Relaxed structures: Fm-3m PbSe(111) on R-3m MgAl2Se4(0001)

6 cells of PbSe(111) on 8 of MgAl2Se4(0001), with [11-2] along [1-210]; the film is strained by +2.9% and +2.9% in the plane and −3.7% along its normal. The learned potential PET-MAD placed the film on the substrate, for up to three pairs of terminations. DFT then relaxed up to 6 Å on each side of the interface, with the rest of the substrate held and the rest of the film rigid, and the same atoms of each slab alone.

The interface (32 Al, 16 Mg, 42 Pb and 106 Se atoms), relaxed in r2SCAN+rVV10:
196
Lattice="7.7483 0 0 0 13.4205 0 0 0 64" pbc="T T F"
Se 1.94 1.104 7.514
Se 5.815 1.104 7.514
Se 0.003 4.459 7.514
Se 3.877 4.459 7.514
Se 1.94 7.814 7.514
Se 5.815 7.814 7.514
Se 0.003 11.169 7.514
Se 3.877 11.169 7.514
Al 0.003 2.222 8.573
Al 3.877 2.222 8.573
Al 1.94 5.577 8.573
Al 5.814 5.577 8.573
Al 0.003 8.932 8.573
Al 3.877 8.932 8.573
Al 1.94 12.288 8.573
Al 5.814 12.288 8.573
Se 0.001 2.236 10.857
Se 3.875 2.236 10.857
Se 1.938 5.591 10.857
Se 5.812 5.591 10.857
Se 0.001 8.946 10.857
Se 3.875 8.946 10.857
Se 1.938 12.301 10.857
Se 5.812 12.301 10.857
Mg 1.937 1.118 12.291
Mg 5.811 1.118 12.291
Mg 0 4.473 12.291
Mg 3.874 4.473 12.291
Mg 1.937 7.829 12.291
Mg 5.811 7.829 12.291
Mg 0 11.184 12.291
Mg 3.874 11.184 12.291
Se 0 0 13.723
Se 3.874 0 13.723
Se 1.937 3.355 13.723
Se 5.811 3.355 13.723
Se 0 6.71 13.723
Se 3.874 6.71 13.723
Se 1.937 10.065 13.723
Se 5.811 10.065 13.723
Al 0 0 16.008
Al 3.874 0 16.008
Al 1.937 3.355 16.008
Al 5.811 3.355 16.008
Al 0 6.71 16.008
Al 3.874 6.71 16.008
Al 1.937 10.065 16.008
Al 5.811 10.065 16.008
Se 1.937 1.118 17.06
Se 5.811 1.118 17.06
Se 0 4.473 17.06
Se 3.874 4.473 17.06
Se 1.937 7.829 17.06
Se 5.811 7.829 17.06
Se 0 11.184 17.06
Se 3.874 11.184 17.06
Se 0 0 20.378
Se 3.874 0 20.378
Se 1.937 3.355 20.378
Se 5.811 3.355 20.378
Se 0 6.71 20.378
Se 3.874 6.71 20.378
Se 1.937 10.065 20.378
Se 5.811 10.065 20.378
Al 1.937 1.118 21.431
Al 5.811 1.118 21.431
Al 0 4.473 21.431
Al 3.874 4.473 21.431
Al 1.937 7.829 21.431
Al 5.811 7.829 21.431
Al 0 11.184 21.431
Al 3.874 11.184 21.431
Se 1.937 1.118 23.715
Se 5.811 1.118 23.715
Se 0 4.473 23.715
Se 3.874 4.473 23.715
Se 1.937 7.829 23.715
Se 5.811 7.829 23.715
Se 0 11.184 23.715
Se 3.874 11.184 23.715
Mg 0 0 25.148
Mg 3.874 0 25.148
Mg 1.937 3.355 25.148
Mg 5.811 3.355 25.148
Mg 0 6.71 25.148
Mg 3.874 6.71 25.148
Mg 1.937 10.065 25.148
Mg 5.811 10.065 25.148
Se -0.001 2.237 26.592
Se 3.874 2.238 26.604
Se 1.937 5.591 26.588
Se 5.807 5.588 26.591
Se 3.878 8.941 26.588
Se 0.001 8.955 26.566
Se 1.939 12.304 26.583
Se 5.805 12.301 26.586
Al 7.744 8.99 28.844
Al 3.876 2.236 28.894
Al 7.742 2.254 28.877
Al 1.947 5.595 28.873
Al 5.783 5.584 28.876
Al 3.887 8.925 28.874
Al 1.955 12.303 28.867
Al 5.785 12.294 28.87
Se 7.734 6.748 29.865
Se 1.954 10.062 29.907
Se 5.809 10.065 29.938
Se 7.74 13.407 29.895
Se 3.87 0 29.955
Se 1.93 3.363 29.95
Se 5.815 3.36 29.965
Se 3.867 6.706 29.96
Pb 0.363 1.397 33.136
Pb 0.254 10.321 33.103
Pb 0.399 5.769 33.174
Se 1.604 8.099 34.373
Se 1.604 12.537 34.376
Se 5.716 1.354 34.478
Se 1.682 3.557 34.524
Se 5.729 5.816 34.468
Se 5.657 10.302 34.526
Pb 6.807 3.583 36.14
Pb 6.804 8.062 36.126
Pb 6.799 12.539 36.135
Pb 2.981 1.342 36.265
Pb 2.988 5.825 36.267
Pb 2.977 10.294 36.255
Se 0.519 1.344 37.938
Se 4.239 3.593 37.884
Se 0.526 5.83 37.93
Se 4.242 8.068 37.886
Se 0.511 10.295 37.932
Se 4.248 12.519 37.897
Pb 5.592 1.349 39.62
Pb 1.718 3.586 39.62
Pb 5.592 5.823 39.62
Pb 1.718 8.06 39.62
Pb 5.592 10.296 39.62
Pb 1.718 12.533 39.62
Se 3.009 1.349 41.329
Se 6.883 3.586 41.329
Se 3.009 5.823 41.329
Se 6.883 8.06 41.329
Se 3.009 10.296 41.329
Se 6.883 12.533 41.329
Pb 0.427 1.349 43.038
Pb 4.301 3.586 43.038
Pb 0.427 5.823 43.038
Pb 4.301 8.06 43.038
Pb 0.427 10.296 43.038
Pb 4.301 12.533 43.038
Se 5.592 1.349 44.746
Se 1.718 3.586 44.746
Se 5.592 5.823 44.746
Se 1.718 8.06 44.746
Se 5.592 10.296 44.746
Se 1.718 12.533 44.746
Pb 3.009 1.349 46.455
Pb 6.883 3.586 46.455
Pb 3.009 5.823 46.455
Pb 6.883 8.06 46.455
Pb 3.009 10.296 46.455
Pb 6.883 12.533 46.455
Se 0.427 1.349 48.163
Se 4.301 3.586 48.163
Se 0.427 5.823 48.163
Se 4.301 8.06 48.163
Se 0.427 10.296 48.163
Se 4.301 12.533 48.163
Pb 5.592 1.349 49.872
Pb 1.718 3.586 49.872
Pb 5.592 5.823 49.872
Pb 1.718 8.06 49.872
Pb 5.592 10.296 49.872
Pb 1.718 12.533 49.872
Se 3.105 1.348 51.628
Se 6.778 3.586 51.556
Se 3.105 5.821 51.628
Se 6.778 8.06 51.556
Se 3.105 10.295 51.628
Se 6.778 12.533 51.556
Pb 4.335 3.585 53.269
Pb 4.335 8.059 53.269
Pb 4.335 12.532 53.269
Pb 0.475 1.349 53.364
Pb 0.475 5.822 53.364
Pb 0.475 10.296 53.364
Se 1.561 3.587 54.988
Se 1.561 8.06 54.988
Se 1.561 12.534 54.988
Se 5.761 1.346 55.117
Se 5.761 5.82 55.117
Se 5.761 10.293 55.117
Pb 7.015 3.585 56.471
Pb 7.015 8.059 56.471
Pb 7.015 12.532 56.471

The strained slab of Fm-3m PbSe(111) alone (42 Pb and 42 Se atoms), relaxed in r2SCAN+rVV10:
84
Lattice="7.7483 0 0 0 13.4205 0 0 0 38.4" pbc="T T F"
Pb 0.314 1.348 7.537
Pb 0.314 5.821 7.537
Pb 0.314 10.294 7.537
Se 1.596 3.585 8.846
Se 1.595 8.058 8.846
Se 1.595 12.531 8.846
Se 5.725 1.347 8.954
Se 5.725 5.821 8.954
Se 5.725 10.294 8.953
Pb 6.815 3.585 10.58
Pb 6.815 8.058 10.58
Pb 6.815 12.531 10.581
Pb 2.972 1.346 10.708
Pb 2.971 5.819 10.708
Pb 2.971 10.293 10.708
Se 4.231 3.583 12.322
Se 4.231 8.056 12.322
Se 4.231 12.529 12.322
Se 0.528 1.345 12.383
Se 0.528 5.818 12.383
Se 0.528 10.292 12.383
Pb 5.592 1.343 14.072
Pb 1.718 3.58 14.072
Pb 5.592 5.817 14.072
Pb 1.718 8.054 14.072
Pb 5.592 10.29 14.072
Pb 1.718 12.527 14.072
Se 3.009 1.343 15.78
Se 6.883 3.58 15.78
Se 3.009 5.817 15.78
Se 6.883 8.054 15.78
Se 3.009 10.29 15.78
Se 6.883 12.527 15.78
Pb 0.426 1.343 17.489
Pb 4.301 3.58 17.489
Pb 0.426 5.817 17.489
Pb 4.301 8.054 17.489
Pb 0.426 10.29 17.489
Pb 4.301 12.527 17.489
Se 5.592 1.343 19.198
Se 1.718 3.58 19.198
Se 5.592 5.817 19.198
Se 1.718 8.054 19.198
Se 5.592 10.29 19.198
Se 1.718 12.527 19.198
Pb 3.009 1.343 20.906
Pb 6.883 3.58 20.906
Pb 3.009 5.817 20.906
Pb 6.883 8.054 20.906
Pb 3.009 10.29 20.906
Pb 6.883 12.527 20.906
Se 0.426 1.343 22.615
Se 4.301 3.58 22.615
Se 0.426 5.817 22.615
Se 4.301 8.054 22.615
Se 0.426 10.29 22.615
Se 4.301 12.527 22.615
Pb 5.592 1.343 24.323
Pb 1.718 3.58 24.323
Pb 5.592 5.817 24.323
Pb 1.718 8.054 24.323
Pb 5.592 10.29 24.323
Pb 1.718 12.527 24.323
Se 6.778 3.58 26.007
Se 6.778 8.054 26.007
Se 6.778 12.527 26.007
Se 3.105 1.342 26.079
Se 3.105 5.816 26.079
Se 3.105 10.289 26.079
Pb 4.335 3.579 27.72
Pb 4.335 8.053 27.72
Pb 4.335 12.527 27.72
Pb 0.475 1.343 27.815
Pb 0.475 5.816 27.815
Pb 0.475 10.29 27.815
Se 1.561 3.581 29.439
Se 1.561 8.054 29.439
Se 1.561 12.528 29.439
Se 5.761 1.34 29.569
Se 5.761 5.814 29.569
Se 5.761 10.287 29.569
Pb 7.015 3.579 30.922
Pb 7.015 8.053 30.922
Pb 7.015 12.526 30.922
